Relaxed point defects in Sn2Ag4Hg3Se9 (P1)

Each is one defect in a periodic cell, named by the atoms that it adds and removes. Nearby atoms may have rearranged, and its site needn't be the most stable one. Unless it was free, the lattice is the bulk crystal's, which may come from another functional.

Se in place of one Ag atom (Ag11Hg9Se28Sn6, charge +1), loosely relaxed in r2SCAN+rVV10:
54
Lattice="-9.1171 6.7141 0.0098 -9.1344 -6.7395 0.0063 3.0341 2.698 12.1334" pbc="T T T"
Sn -6.221 0.002 0.012
Sn -12.125 0.004 0.108
Sn -9.099 6.645 0.119
Se -7.643 1.984 0.756
Ag -6.046 4.109 0.893
Se -10.606 -4.892 0.99
Ag -11.996 4.009 1.014
Ag -8.99 -2.74 1.125
Se -13.595 1.851 1.106
Se -4.709 -0.936 1.844
Se -10.649 -0.825 1.995
Se -7.7 5.778 2.039
Ag -9.332 1.313 2.724
Ag -3.294 1.015 2.811
Ag -15.437 1.05 2.922
Se -4.841 3.126 3.143
Se -10.741 3.432 3.335
Se -7.687 -3.45 3.362
Hg -12.197 -1.951 3.915
Hg -6.142 -1.409 4.132
Hg -9.143 5.275 4.436
Se -7.723 0.652 4.706
Se -1.565 0.719 4.769
Se -13.619 0.645 4.948
Sn -9.204 -4.003 5.342
Sn -6.155 2.567 5.302
Sn -12.121 2.773 5.377
Se -10.651 -1.982 5.987
Se -7.169 4.774 6.046
Se -4.418 -1.945 6.075
Ag -9.222 0.08 6.861
Ag -2.977 0.162 6.96
Se -14.646 0.779 7.113
Se -4.793 1.96 7.375
Se -10.707 2.131 7.405
Se -8.056 -4.365 7.549
Ag -8.926 3.999 7.76
Ag -3.05 3.782 7.889
Ag -5.834 -2.974 7.998
Se -7.514 -0.878 8.529
Se -4.229 6.133 8.662
Se -10.592 5.812 8.799
Hg -0.896 1.529 9.229
Hg -6.679 1.398 9.35
Hg -12.108 1.566 9.708
Se -7.761 3.599 10.204
Se -13.745 3.546 10.345
Se -1.763 3.738 10.251
Hg -5.866 5.565 10.741
Hg -8.385 -1.549 10.795
Hg -2.648 -1.251 11.089
Se -4.53 0.729 11.238
Se -7.575 7.589 11.159
Se -10.29 0.623 11.346

Se in place of one Hg atom (Ag12Hg8Se28Sn6, charge +2), relaxed in r2SCAN+rVV10:
54
Lattice="-9.1171 6.7141 0.0098 -9.1344 -6.7395 0.0063 3.0341 2.698 12.1334" pbc="T T T"
Sn -12.197 -0.052 0.063
Sn -6.115 -0.089 0.066
Sn -9.172 6.668 0.054
Se -7.519 1.882 0.943
Se -10.55 -4.843 1.021
Ag -8.957 -2.683 1.044
Se -13.599 1.887 1.011
Ag -11.973 3.982 1.028
Ag -5.777 3.887 1.064
Se -7.586 5.715 1.908
Se -10.695 -0.871 1.96
Se -4.615 -0.93 1.958
Ag -15.551 1.119 2.74
Ag -9.439 1.25 2.757
Ag -3.328 1.152 2.789
Se -7.704 -3.385 3.315
Se -4.558 3.379 3.374
Se -10.711 3.469 3.371
Hg -6.133 -1.383 4.171
Hg -12.151 -1.287 4.235
Se -9.139 5.335 4.167
Se -7.679 0.734 4.702
Se -13.708 0.805 4.684
Se -1.545 0.698 4.759
Sn -6.086 2.643 5.273
Sn -9.09 -4.006 5.359
Sn -12.211 2.74 5.454
Se -7.573 4.689 6.09
Se -10.55 -2.075 6.163
Se -4.489 -1.966 6.16
Ag -6.137 6.842 6.722
Ag -9.15 0.102 6.813
Ag -3.138 0.253 6.832
Se -7.738 -4.676 7.409
Se -10.808 2.004 7.436
Se -4.799 2.14 7.405
Ag -5.984 -2.864 8.131
Ag -9.088 3.842 8.117
Ag -2.925 3.819 8.142
Se -4.508 5.926 8.52
Se -1.496 -0.76 8.579
Se -7.573 -0.821 8.654
Hg -12.774 1.464 9.31
Hg -0.469 1.474 9.33
Hg -6.611 1.434 9.369
Se -7.665 3.617 10.325
Se -13.731 3.613 10.393
Se -1.561 3.598 10.365
Hg -5.441 5.45 10.845
Hg -2.403 -1.212 10.915
Hg -8.599 -1.231 10.969
Se -10.546 0.742 11.212
Se -4.426 0.696 11.197
Se -7.434 7.41 11.211

Ag in place of one Se atom (Ag13Hg9Se26Sn6, charge +1), loosely relaxed in r2SCAN+rVV10:
54
Lattice="-9.1171 6.7141 0.0098 -9.1344 -6.7395 0.0063 3.0341 2.698 12.1334" pbc="T T T"
Sn -6.101 -0.062 0.018
Sn -9.094 6.676 0.038
Sn -12.213 -0.029 0.119
Se -7.528 1.968 0.739
Se -10.507 -4.821 0.915
Se -13.656 1.912 0.943
Ag -5.908 4.068 1.002
Ag -8.885 -2.704 1.095
Ag -11.998 3.978 1.276
Se -10.656 -0.862 1.968
Se -4.623 -0.809 1.963
Se -7.671 5.838 2.01
Ag -9.311 1.27 2.606
Ag -3.31 1.307 2.713
Ag -15.499 1.206 2.79
Se -4.657 3.489 3.32
Se -7.634 -3.274 3.392
Se -10.632 3.394 3.483
Hg -12.108 -1.349 4.217
Hg -9.199 5.576 4.228
Hg -6.057 -1.275 4.278
Se -13.684 0.78 4.73
Se -7.677 0.83 4.689
Se -1.593 0.946 4.768
Sn -6.167 2.814 5.256
Sn -9.075 -3.922 5.392
Sn -12.188 2.774 5.409
Se -10.471 -1.918 6.204
Se -4.363 -1.864 6.193
Se -7.583 4.721 6.273
Ag -6.199 6.964 6.634
Ag -9.064 0.357 6.908
Ag -3.043 0.493 6.96
Se -7.675 -4.52 7.465
Se -11.03 1.92 7.544
Se -4.916 2.265 7.457
Ag -2.575 3.337 7.964
Ag -4.947 4.888 8.024
Ag -5.759 -2.81 8.24
Ag -9.173 3.675 8.218
Se -7.471 -0.81 8.634
Se -10.586 5.938 8.594
Hg -13.123 0.655 8.792
Hg -0.278 1.356 9.414
Hg -6.755 1.438 9.554
Se -13.517 3.092 10.305
Se -1.509 3.554 10.311
Se -7.654 3.688 10.397
Hg -5.398 5.731 10.628
Hg -2.626 -1.405 10.794
Hg -8.649 -1.141 10.94
Se -4.435 0.706 11.193
Se -10.517 0.779 11.182
Se -7.49 7.388 11.383

Ag in place of one Se atom (Ag13Hg9Se26Sn6, charge +3), loosely relaxed in r2SCAN+rVV10:
54
Lattice="-9.1171 6.7141 0.0098 -9.1344 -6.7395 0.0063 3.0341 2.698 12.1334" pbc="T T T"
Sn -6.061 0.017 0.093
Sn -9.067 6.673 0.085
Sn -12.199 -0.083 0.199
Se -10.641 -4.917 0.906
Se -7.377 2.065 0.928
Ag -11.899 3.966 1.019
Se -13.601 1.874 1.059
Ag -5.807 4.247 1.115
Ag -9.052 -2.847 1.187
Se -4.497 -0.873 1.886
Se -10.638 -0.899 2.01
Se -7.715 5.815 2.048
Ag -9.313 1.24 2.596
Ag -3.362 1.253 2.79
Ag -15.477 1.107 2.898
Se -4.567 3.49 3.338
Se -7.628 -3.364 3.367
Se -10.726 3.318 3.365
Hg -9.601 5.59 4.02
Hg -5.95 -1.421 4.143
Hg -12.04 -1.367 4.32
Se -7.56 0.687 4.522
Se -13.64 0.72 4.764
Se -1.668 0.986 4.854
Sn -6.15 2.702 5.162
Sn -9.036 -3.959 5.391
Sn -12.211 2.767 5.385
Se -7.712 4.61 5.944
Se -4.34 -1.859 6.158
Se -10.405 -1.962 6.265
Ag -6.416 6.779 6.324
Ag -8.887 0.24 6.666
Ag -3.125 0.461 7.037
Se -10.783 1.895 7.341
Se -7.667 -4.691 7.435
Se -5.09 2.144 7.469
Ag -2.97 3.476 7.706
Ag -5.983 -2.776 7.959
Ag -9.061 3.731 8.074
Ag -6.174 4.543 8.185
Se -7.555 -0.746 8.617
Se -10.548 5.901 8.569
Hg -0.607 1.561 9.12
Hg -11.992 2.119 9.644
Hg -6.243 0.975 9.931
Se -1.8 3.657 10.142
Se -4.705 -2.973 10.306
Se -7.637 3.328 10.296
Hg -8.606 -1.69 10.725
Hg -11.356 5.384 10.902
Se -7.499 7.541 11.107
Se -10.425 0.678 11.237
Se -4.256 0.587 11.537
Hg -6.246 5.305 11.478

Ag in place of one Se atom (Ag13Hg9Se26Sn6, charge -1), loosely relaxed in r2SCAN+rVV10:
54
Lattice="-9.1171 6.7141 0.0098 -9.1344 -6.7395 0.0063 3.0341 2.698 12.1334" pbc="T T T"
Sn -12.189 0.031 0.11
Sn -6.171 -0.04 0.103
Sn -9.114 6.651 0.075
Se -7.704 1.93 0.526
Se -10.563 -4.851 0.916
Ag -6.149 3.931 1.018
Se -13.701 1.916 1.109
Ag -11.958 3.909 1.104
Ag -8.947 -2.738 1.175
Se -4.624 -0.895 1.968
Se -10.527 -0.732 1.991
Se -7.628 5.914 2.044
Ag -9.264 1.482 2.653
Ag -3.272 1.185 2.752
Ag -15.437 1.229 3.049
Se -4.733 3.333 3.237
Se -7.8 -3.348 3.547
Se -10.702 3.52 3.462
Hg -12.007 -1.693 3.898
Hg -6.113 -1.335 4.196
Hg -9.084 5.531 4.298
Se -7.636 0.829 4.692
Se -1.612 0.854 4.845
Se -13.463 0.601 4.887
Sn -6.033 2.713 5.367
Sn -12.09 2.748 5.483
Sn -9.301 -3.886 5.567
Ag -15.834 0.728 5.901
Se -4.528 -2.056 6.199
Se -10.723 -1.851 6.234
Se -7.336 4.78 6.243
Ag -9.119 0.285 6.832
Ag -3.118 0.097 6.926
Ag -4.789 5.901 7.199
Se -4.636 2.133 7.431
Se -7.899 -4.531 7.588
Se -10.765 2.145 7.562
Ag -8.91 3.887 8.224
Ag -5.929 -2.871 8.302
Ag -3.01 4.061 8.318
Se -7.542 -0.787 8.632
Se -10.62 5.872 8.747
Hg -12.574 0.664 9.22
Hg -6.545 1.467 9.342
Hg -0.317 1.191 9.759
Hg -5.217 5.156 9.824
Se -13.586 3.179 10.337
Se -1.527 3.479 10.385
Se -7.471 3.664 10.39
Hg -2.729 -1.474 10.949
Hg -8.695 -1.126 10.926
Se -4.461 0.679 11.292
Se -7.3 7.276 11.341
Se -10.57 0.723 11.389

Ag in place of one Se atom (Ag13Hg9Se26Sn6, charge -3), relaxed in r2SCAN+rVV10:
54
Lattice="-9.1171 6.7141 0.0098 -9.1344 -6.7395 0.0063 3.0341 2.698 12.1334" pbc="T T T"
Sn -6.12 -0.013 0.036
Sn -12.509 -0.311 0.26
Ag -5.582 4.35 0.701
Se -7.366 2.093 0.78
Se -10.538 -4.901 0.853
Se -13.627 2.045 0.947
Ag -12.041 4.131 0.971
Ag -9.183 -2.693 1.197
Se -7.511 5.729 1.82
Se -4.635 -0.775 1.967
Se -10.532 -0.605 2.056
Ag -15.512 1.184 2.639
Ag -9.175 1.535 2.627
Ag -3.248 1.336 2.718
Se -10.752 3.537 3.245
Se -4.711 3.444 3.28
Se -7.73 -3.388 3.381
Hg -12.078 -1.387 4.051
Hg -6.208 -1.302 4.122
Hg -9.013 5.312 4.197
Se -13.735 0.718 4.602
Se -1.492 0.731 4.667
Se -7.675 0.823 4.771
Sn -12.194 2.679 5.235
Sn -9.2 -3.996 5.373
Sn -6.021 2.715 5.38
Se -4.56 -2.064 6.054
Se -10.583 -2.015 6.183
Se -7.445 4.704 6.208
Ag -3.045 0.029 6.684
Ag -6.073 7.016 6.735
Ag -8.986 0.073 6.962
Se -10.935 1.944 7.309
Se -7.826 -4.644 7.41
Se -4.607 2.002 7.414
Ag -6.149 -2.732 8.069
Ag -9.039 3.642 8.055
Ag -3.046 4.016 8.206
Se -10.666 5.735 8.591
Se -4.544 6.081 8.58
Se -7.734 -0.819 9.128
Hg -0.435 1.181 9.357
Hg -6.311 1.376 9.396
Ag -9.393 1.17 9.659
Hg -12.065 1.022 10.01
Se -13.735 3.396 10.119
Se -1.52 3.404 10.268
Se -7.766 3.456 10.412
Hg -5.746 5.221 10.669
Hg -2.717 -1.472 10.854
Se -7.429 7.441 11.201
Se -4.481 0.685 11.406
Hg -9.63 -0.959 11.653
Sn -15.163 2.658 12.114

Ag in place of one Sn atom (Ag13Hg9Se27Sn5, charge -3), loosely relaxed in r2SCAN+rVV10:
54
Lattice="-9.1171 6.7141 0.0098 -9.1344 -6.7395 0.0063 3.0341 2.698 12.1334" pbc="T T T"
Sn -6.094 -0.077 0.036
Sn -12.33 0.015 0.017
Se -13.781 2.048 0.433
Se -7.516 1.907 0.769
Ag -9.067 -6.154 0.926
Se -10.995 -4.553 1.002
Ag -11.929 3.781 1.081
Ag -5.69 3.797 1.103
Ag -9.146 -2.731 1.238
Se -4.635 -0.991 1.946
Se -10.76 -0.645 1.942
Se -7.332 5.755 1.949
Ag -15.564 1.415 2.325
Ag -9.451 1.532 2.591
Ag -3.419 1.086 2.891
Se -7.659 -3.226 3.41
Se -4.623 3.341 3.524
Se -10.717 3.624 3.481
Hg -12.229 -1.248 4.175
Hg -8.536 5.368 4.155
Hg -6.057 -1.239 4.277
Se -1.245 0.729 4.43
Se -13.798 0.898 4.499
Se -7.657 0.87 4.593
Sn -12.204 2.734 5.346
Sn -9.099 -4.007 5.385
Sn -6.114 2.724 5.497
Se -10.608 -2.06 6.146
Se -4.445 -1.979 6.227
Ag -2.983 0.296 6.259
Se -7.496 4.646 6.437
Ag -9.226 0.226 6.607
Ag -5.964 6.945 6.695
Se -10.995 1.93 7.431
Se -4.666 1.922 7.427
Se 1.312 1.968 7.423
Ag -6.113 -2.951 8.095
Ag -2.911 3.723 8.2
Ag -9.4 3.806 8.198
Se -1.407 -0.492 8.365
Se -7.594 -0.715 8.453
Se -4.469 5.883 8.606
Hg -6.316 1.24 9.619
Hg -12.811 1.36 9.677
Hg -3.006 -1.668 9.922
Hg 0.039 0.757 10.057
Se -7.72 3.451 10.227
Se -1.456 3.217 10.284
Se -4.911 -3.229 10.432
Hg -8.429 -1.507 10.705
Hg -5.892 5.555 10.764
Se -10.516 0.695 11.202
Se -4.453 0.587 11.436
Se -7.174 7.669 11.693

Ag in place of one Sn atom (Ag13Hg9Se27Sn5, charge -2, atomic moments summing to 0.8 μB), relaxed in r2SCAN+rVV10:
54
Lattice="-9.1171 6.7141 0.0098 -9.1344 -6.7395 0.0063 3.0341 2.698 12.1334" pbc="T T T"
Sn -12.288 -0.026 0.041
Ag -9.1 -6.348 0.61
Se -13.774 1.943 0.66
Se -7.509 1.909 0.797
Se -10.835 -4.57 0.986
Ag -9.034 -2.706 1.14
Ag -12.046 3.832 1.089
Ag -5.692 3.81 1.129
Se -4.644 -0.944 1.923
Se -10.721 -0.719 1.948
Se -7.381 5.744 1.904
Ag -3.379 1.149 2.717
Ag -15.488 1.224 2.668
Ag -9.372 1.402 2.667
Se -7.683 -3.325 3.378
Se -10.727 3.508 3.404
Se -4.597 3.355 3.496
Hg -8.783 5.438 4.031
Hg -12.187 -1.26 4.155
Hg -6.089 -1.323 4.2
Se -1.441 0.732 4.544
Se -13.749 0.834 4.67
Se -7.66 0.797 4.661
Sn -9.13 -4.057 5.366
Sn -12.155 2.739 5.357
Sn -6.147 2.735 5.423
Se -10.56 -2.053 6.116
Se -4.416 -1.957 6.144
Se -7.566 4.684 6.253
Ag -2.999 0.298 6.587
Ag -9.204 0.177 6.701
Ag -6.03 6.845 6.804
Se -10.915 1.97 7.443
Se -4.755 2.013 7.429
Se 1.344 2.005 7.416
Ag -6.037 -2.878 7.994
Ag -2.883 3.729 8.097
Ag -9.233 3.811 8.162
Se -7.596 -0.77 8.523
Se -1.424 -0.609 8.471
Se -4.428 5.865 8.625
Hg -12.821 1.442 9.481
Hg -6.43 1.304 9.558
Hg -0.007 1.003 9.863
Se -4.879 -3.175 10.341
Hg -2.812 -1.649 10.327
Se -1.476 3.359 10.256
Se -7.697 3.511 10.287
Hg -8.611 -1.367 10.785
Hg -5.818 5.637 10.809
Se -10.569 0.73 11.195
Se -4.439 0.649 11.328
Se -7.286 7.628 11.645
Sn -3.062 2.651 12.136

Hg in place of one Se atom (Ag12Hg10Se26Sn6, charge +2), relaxed in r2SCAN+rVV10:
54
Lattice="-9.1171 6.7141 0.0098 -9.1344 -6.7395 0.0063 3.0341 2.698 12.1334" pbc="T T T"
Sn -6.12 -0.08 0.039
Sn -12.201 -0.05 0.119
Sn -9.11 6.637 0.165
Se -7.448 1.934 0.916
Se -10.618 -4.894 1.011
Se -13.661 1.85 1.022
Ag -5.847 4.058 1.018
Ag -8.924 -2.823 1.069
Ag -11.99 3.941 1.085
Se -10.626 -0.913 1.916
Se -4.618 -0.924 1.914
Se -7.651 5.742 2.028
Ag -9.433 1.267 2.657
Ag -15.584 1.16 2.841
Ag -3.436 1.197 2.791
Se -4.636 3.445 3.335
Se -7.683 -3.314 3.385
Se -10.712 3.415 3.385
Hg -12.074 -1.402 4.158
Hg -6.048 -1.352 4.234
Hg -9.165 5.417 4.312
Se -7.575 0.81 4.557
Se -13.665 0.708 4.659
Se -1.569 0.818 4.686
Sn -12.224 2.721 5.317
Sn -6.09 2.757 5.314
Sn -9.133 -4.009 5.36
Se -10.524 -2.007 6.182
Se -4.411 -1.987 6.189
Se -7.535 4.663 6.248
Ag -6.239 6.896 6.468
Ag -8.929 0.076 6.613
Ag -3.065 0.294 6.784
Se -10.79 1.817 7.271
Se -7.773 -4.693 7.422
Se -4.795 2.098 7.415
Ag -9.226 3.73 8.048
Ag -2.893 3.678 8.034
Ag -5.991 -2.916 8.052
Se -7.479 -0.762 8.569
Se -10.663 5.879 8.587
Hg -4.537 6.007 8.652
Hg -0.658 1.484 9.176
Hg -6.526 1.453 9.454
Hg -12.147 1.866 9.495
Se -7.767 3.595 10.277
Se -1.598 3.639 10.304
Se -13.825 3.6 10.371
Hg -8.347 -1.421 10.835
Hg -2.445 -1.256 10.926
Se -10.412 0.655 11.214
Se -4.442 0.69 11.224
Hg -6.003 5.467 11.246
Se -7.574 7.537 11.209

Hg in place of one Se atom (Ag12Hg10Se26Sn6, charge -2), loosely relaxed in r2SCAN+rVV10:
54
Lattice="-9.1171 6.7141 0.0098 -9.1344 -6.7395 0.0063 3.0341 2.698 12.1334" pbc="T T T"
Sn -6.067 -0.065 0.113
Sn -12.154 -0.135 0.154
Se -10.532 -4.892 0.92
Ag -9.042 -2.625 1.04
Se -13.551 1.873 0.973
Se -7.475 1.889 1.018
Ag -11.843 3.97 1.136
Ag -5.596 3.827 1.317
Se -7.55 5.79 1.773
Se -4.529 -0.909 1.944
Se -10.838 -1.026 2.103
Ag -15.83 1.446 2.257
Ag -9.415 1.054 2.734
Ag -3.424 1.327 2.7
Se -7.674 -3.142 3.305
Se -10.615 3.296 3.333
Se -4.423 3.522 3.601
Hg -9.188 5.426 3.937
Hg -5.913 -1.369 4.362
Se -1.419 0.854 4.617
Hg -12.406 -0.606 4.662
Se -7.594 0.657 4.685
Hg -15.07 0.618 4.821
Sn -12.315 2.39 5.175
Sn -6.086 2.639 5.293
Sn -8.944 -4.021 5.394
Se -10.478 -2.124 6.045
Se -7.791 4.399 6.031
Se -4.171 -1.979 6.131
Ag -2.929 0.262 6.674
Ag -9.238 0.089 6.76
Se -10.641 2.208 7.299
Se -4.738 2.041 7.395
Ag -6.664 6.278 7.351
Se -7.602 -4.735 7.537
Ag -5.886 -2.779 7.897
Ag -2.863 3.772 7.945
Ag -8.958 3.978 8.371
Se -7.567 -0.824 8.592
Se -4.438 5.919 8.569
Se -1.458 -0.685 8.661
Hg -12.42 1.475 9.035
Hg -6.604 1.448 9.257
Hg -0.437 1.585 9.332
Se -13.701 3.523 10.226
Se -1.647 3.667 10.331
Se -7.524 3.549 10.501
Hg -2.574 -1.281 10.908
Hg -8.603 -1.224 10.901
Hg -5.337 5.532 10.92
Se -4.425 0.745 11.239
Se -7.456 7.387 11.184
Se -10.555 0.697 11.289
Sn -6.079 9.333 12.078

Hg in place of one Se atom (Ag12Hg10Se26Sn6, charge -4), loosely relaxed in r2SCAN+rVV10:
54
Lattice="-9.1171 6.7141 0.0098 -9.1344 -6.7395 0.0063 3.0341 2.698 12.1334" pbc="T T T"
Hg -4.816 3.513 0.158
Se -13.434 1.605 0.655
Se -8.139 1.518 0.768
Se -10.551 -4.853 0.914
Ag -11.981 3.756 0.963
Ag -9.143 -2.572 1.174
Se -4.564 -0.974 1.79
Ag -7.003 3.493 1.841
Se -10.65 -0.613 1.942
Se -7.601 5.996 1.961
Ag -3.401 1.227 2.56
Ag -15.23 1.366 2.57
Ag -9.452 1.35 3.166
Se -7.659 -3.344 3.284
Se -4.753 3.354 3.379
Se -10.819 3.536 3.373
Hg -12.173 -1.322 3.905
Hg -5.92 -1.371 4.01
Hg -9.119 5.465 4.167
Se -1.626 0.823 4.63
Se -7.467 0.748 4.733
Se -13.714 0.785 4.686
Sn -9.173 -3.983 5.252
Sn -12.237 2.769 5.387
Sn -5.996 2.714 5.512
Se -10.632 -2.035 6.019
Se -7.418 4.766 6.109
Se -4.641 -2.041 6.221
Ag -9.266 0.157 6.602
Ag -3.089 0.047 6.73
Ag -5.964 6.889 6.861
Se 1.288 1.969 7.269
Se -10.872 2.024 7.367
Se -4.344 2.265 7.417
Ag -9.056 3.769 7.924
Ag -6.333 -2.864 8.169
Ag -2.859 4.342 8.315
Se -7.505 -0.533 8.429
Se -10.653 5.831 8.632
Se -4.227 6.475 8.706
Hg -0.638 1.411 9.226
Hg -6.144 1.553 9.267
Se -7.586 3.6 10.084
Hg -11.573 1.489 10.182
Se -13.863 3.418 10.197
Se -1.2 3.697 10.231
Hg -5.466 5.506 10.658
Hg -2.79 -1.451 10.885
Hg -8.386 -0.695 10.889
Se -7.511 7.445 11.201
Se -4.502 0.616 11.31
Sn -9.14 2.12 11.684
Sn -3.061 2.73 12.003
Sn -6.132 9.364 12.133

Hg in place of one Se atom (Ag12Hg10Se26Sn6, charge -1, atomic moments summing to 0.7 μB), relaxed in r2SCAN+rVV10:
54
Lattice="-9.1171 6.7141 0.0098 -9.1344 -6.7395 0.0063 3.0341 2.698 12.1334" pbc="T T T"
Sn -12.187 -0.081 0.119
Sn -6.066 -0.063 0.108
Se -10.564 -4.857 0.927
Se -13.587 1.91 0.971
Se -7.458 1.897 1.016
Ag -8.978 -2.698 1.098
Ag -11.892 4.009 1.127
Ag -5.623 3.838 1.264
Se -7.588 5.763 1.763
Se -10.826 -0.998 2.041
Se -4.523 -0.856 1.967
Ag -15.846 1.397 2.288
Ag -9.404 1.051 2.729
Ag -3.437 1.392 2.722
Se -10.577 3.313 3.297
Se -7.68 -3.197 3.366
Se -4.444 3.636 3.588
Hg -9.136 5.451 3.98
Hg -5.89 -1.36 4.356
Hg -12.222 -0.617 4.52
Se -1.526 0.809 4.611
Hg -14.96 0.435 4.748
Se -7.537 0.682 4.653
Sn -12.048 2.269 5.198
Sn -9.132 -3.986 5.344
Sn -6.059 2.691 5.304
Se -4.197 -2.241 6.066
Se -7.748 4.458 6.07
Se -10.506 -2.022 6.181
Ag -3.02 0.088 6.672
Ag -9.084 0.175 6.763
Ag -6.668 6.448 7.347
Se -7.737 -4.659 7.431
Se -4.721 1.967 7.37
Se -10.609 2.16 7.42
Ag -5.891 -2.836 7.92
Ag -2.943 3.742 8.016
Ag -8.936 3.975 8.375
Se -7.494 -0.825 8.598
Se -1.472 -0.71 8.62
Se -4.492 5.912 8.575
Hg -12.512 1.461 9.101
Hg -6.599 1.468 9.28
Hg -0.493 1.561 9.32
Se -13.728 3.531 10.248
Se -1.628 3.666 10.343
Se -7.518 3.567 10.495
Hg -2.575 -1.261 10.883
Hg -8.573 -1.183 10.886
Hg -5.35 5.558 10.951
Se -7.473 7.394 11.168
Se -10.539 0.717 11.266
Se -4.451 0.754 11.26
Sn -6.127 9.351 12.095

Hg in place of one Ag atom (Ag11Hg10Se27Sn6, charge +1), relaxed in r2SCAN+rVV10:
54
Lattice="-9.1171 6.7141 0.0098 -9.1344 -6.7395 0.0063 3.0341 2.698 12.1334" pbc="T T T"
Sn -12.205 -0.09 0.09
Sn -6.123 -0.073 0.069
Sn -9.157 6.654 0.09
Se -10.585 -4.856 0.987
Ag -8.935 -2.752 1.025
Se -13.617 1.858 0.982
Se -7.533 1.88 0.961
Ag -5.881 3.974 1.019
Ag -11.974 3.963 1.059
Se -4.616 -0.93 1.94
Se -7.645 5.774 1.947
Se -10.691 -0.945 1.957
Ag -15.574 1.18 2.74
Ag -9.448 1.177 2.759
Ag -3.397 1.199 2.751
Se -7.68 -3.32 3.33
Se -4.658 3.408 3.336
Se -10.735 3.367 3.357
Hg -12.154 -1.406 4.213
Hg -6.091 -1.327 4.209
Hg -9.182 5.406 4.159
Se -13.721 0.75 4.67
Se -7.633 0.783 4.682
Se -1.58 0.786 4.69
Sn -9.144 -4.022 5.287
Sn -6.081 2.712 5.332
Sn -12.182 2.731 5.358
Se -7.564 4.663 6.136
Se -10.51 -2.039 6.161
Se -4.462 -2.007 6.157
Ag -9.136 0.169 6.753
Ag -3.076 0.193 6.786
Hg -6.062 6.849 6.845
Se -7.775 -4.65 7.397
Se -10.812 2.031 7.397
Se -4.742 2.07 7.406
Ag -5.977 -2.865 8.123
Ag -2.898 3.772 8.08
Ag -9.042 3.799 8.161
Se -7.568 -0.798 8.582
Se -10.578 5.921 8.58
Se -4.402 5.931 8.646
Hg -6.58 1.444 9.337
Hg -0.559 1.461 9.347
Hg -12.627 1.523 9.35
Se -13.753 3.611 10.385
Se -7.652 3.581 10.371
Se -1.572 3.624 10.354
Hg -8.502 -1.249 10.905
Hg -2.42 -1.232 10.895
Hg -5.572 5.509 10.927
Se -10.502 0.694 11.201
Se -4.419 0.699 11.194
Se -7.491 7.447 11.206

Hg in place of one Sn atom (Ag12Hg10Se27Sn5, charge -2), loosely relaxed in r2SCAN+rVV10:
54
Lattice="-9.1171 6.7141 0.0098 -9.1344 -6.7395 0.0063 3.0341 2.698 12.1334" pbc="T T T"
Sn -6.107 -0.071 0.016
Sn -12.268 -0.099 0.08
Hg -0.05 0.061 0.345
Se -13.746 1.846 0.846
Se -7.526 1.884 0.845
Ag -8.994 -2.649 1.026
Ag -5.809 3.901 1.034
Se -10.705 -4.659 1.057
Ag -12.067 3.846 1.094
Se -4.623 -0.925 1.922
Se -10.729 -0.83 1.986
Se -7.443 5.753 2.033
Ag -9.421 1.301 2.698
Ag -15.537 1.23 2.808
Ag -3.398 1.189 2.763
Se -7.731 -3.302 3.337
Se -4.657 3.378 3.425
Se -10.721 3.458 3.376
Hg -8.911 5.385 4.135
Hg -12.214 -1.341 4.223
Hg -6.102 -1.345 4.17
Se -1.483 0.73 4.613
Se -13.704 0.807 4.705
Se -7.632 0.796 4.653
Sn -9.151 -4.043 5.333
Sn -12.136 2.729 5.356
Sn -6.122 2.738 5.405
Se -4.434 -1.984 6.106
Se -10.558 -2.065 6.15
Se -7.532 4.671 6.282
Ag -9.191 0.172 6.682
Ag -3.06 0.248 6.655
Ag -6.055 6.859 6.803
Se -7.753 -4.685 7.367
Se -10.846 2.014 7.427
Se -4.739 2.049 7.435
Ag -6.01 -2.854 8.016
Ag -9.099 3.767 8.235
Ag -2.885 3.759 8.151
Se -7.615 -0.782 8.534
Se -1.448 -0.74 8.459
Se -4.396 5.915 8.59
Hg -6.579 1.406 9.401
Hg -12.805 1.509 9.363
Hg -0.252 1.301 9.531
Se -4.734 -3.082 10.289
Se -1.483 3.519 10.333
Se -7.654 3.554 10.405
Hg -2.603 -1.499 10.621
Hg -5.647 5.67 10.837
Hg -8.43 -1.271 10.893
Se -10.524 0.692 11.172
Se -4.426 0.681 11.204
Se -7.511 7.437 11.377

Sn in place of one Se atom (Ag12Hg9Se26Sn7, charge -2), relaxed in r2SCAN+rVV10:
54
Lattice="-9.1171 6.7141 0.0098 -9.1344 -6.7395 0.0063 3.0341 2.698 12.1334" pbc="T T T"
Sn -9.115 6.699 0.045
Sn -12.272 -0.151 0.119
Sn -6.192 -0.141 0.079
Se -10.671 -4.821 0.487
Se -7.871 1.658 0.818
Se -13.546 1.989 0.897
Ag -12.012 4.132 0.929
Ag -9.174 -2.803 1.15
Ag -6.439 3.658 1.578
Se -4.611 -0.808 1.968
Se -10.592 -0.73 2.044
Se -7.657 5.925 2.031
Ag -3.15 1.341 2.465
Ag -15.422 1.304 2.665
Ag -9.525 1.408 3.033
Se -10.837 3.582 3.339
Se -7.747 -3.327 3.367
Se -4.598 3.353 3.451
Hg -12.138 -1.321 4.124
Hg -6.051 -1.412 4.202
Hg -9.133 5.437 4.296
Se -7.477 0.837 4.571
Se -1.609 0.84 4.637
Se -13.707 0.79 4.667
Sn -9.218 -3.961 5.363
Sn -12.149 2.7 5.36
Sn -6.003 2.731 5.474
Se -4.507 -2.112 6.211
Se -10.581 -1.968 6.183
Se -7.491 4.694 6.207
Ag -9.021 0.15 6.637
Ag -3.102 0.09 6.704
Ag -6.207 7.031 6.669
Se -10.759 1.957 7.349
Se 1.183 2.048 7.44
Se -4.538 2.129 7.469
Ag -6.026 -3.156 8.205
Se -7.114 -0.708 8.232
Ag -9.061 3.752 8.17
Ag -2.915 4.053 8.305
Se -4.511 6.131 8.416
Se -10.638 5.868 8.599
Hg -6.458 1.571 9.334
Hg -0.614 1.357 9.494
Hg -11.979 1.075 9.752
Hg -8.731 -0.621 10.178
Se -13.64 3.319 10.275
Se -7.688 3.583 10.387
Se -1.55 3.565 10.469
Hg -5.405 5.404 10.641
Hg -2.695 -1.434 10.827
Se -7.375 7.433 11.179
Se -4.518 0.606 11.328
Sn -10.644 0.136 11.87
